Relaxed point defects in In2TeSe4 (I4/m)

Each is one defect in a periodic cell, named by the atoms that it adds and removes. Nearby atoms may have rearranged, and its site needn't be the most stable one. Unless it was free, the lattice is the bulk crystal's, which may come from another functional.

N in place of one Se atom (In16NSe31Te8, atomic moments summing to 0.6 μB), loosely relaxed in r2SCAN:
56
Lattice="7.7103 -7.7103 7.0176 7.7103 7.7103 7.0176 -7.7103 -7.7103 7.0176" pbc="T T T"
Te -3.812 -3.876 3.547
Se 1.396 -2.47 3.544
Se 2.518 1.399 3.522
In 0.021 -3.893 5.27
In 3.89 -0.024 5.272
Se -2.423 -6.336 7.024
Se 5.043 -6.234 7.017
Se 1.401 -5.269 7.031
Se -1.354 -2.513 7.029
Se 6.387 -2.428 7.045
Se 2.497 -1.399 7.023
Te 0.021 -0.025 7.038
Se 5.25 1.372 7.028
Se 6.357 5.359 7.032
Te 7.746 0.036 7.063
In 7.721 -4.041 8.67
In 7.697 3.95 8.747
In 3.839 -7.784 8.787
In -3.826 -7.68 8.778
In 0.023 -3.892 8.791
In 3.886 -0.032 8.781
Se 9.091 -2.6 10.414
Se -2.481 -9.121 10.507
Se 5.266 -9.094 10.542
Se 2.466 -6.37 10.527
Se 6.334 -5.306 10.52
Te -3.806 -3.871 10.539
Te 3.856 -3.898 10.526
Se 1.416 -2.482 10.513
Se 2.516 1.38 10.529
Se 10.156 1.352 10.514
Se 6.364 2.483 10.492
Te 11.541 3.831 10.521
Se 1.383 -10.262 10.593
Se -1.333 -5.231 10.593
Se 5.237 -1.416 10.56
In 7.734 -3.901 12.246
In 3.865 -7.72 12.291
In -0.007 -3.759 12.333
In 3.893 0.008 12.295
In 11.5 -0.045 12.281
In -0.013 -11.621 12.353
Te -0.006 -14.776 13.705
N 0.661 -12.927 13.979
Se 2.489 -9.1 14.047
Se 5.256 -6.342 14.035
Se 9.107 -5.263 14.035
Se 6.363 -2.518 14.021
Se 10.193 -1.474 14.049
Te 7.739 -0.054 14.048
Se 1.404 -5.162 14.051
Se 2.318 -1.127 14.051
In 3.875 -7.714 15.793
In 7.731 -3.891 15.805
Se 6.325 -5.252 17.549
Se 5.252 -9.068 17.569
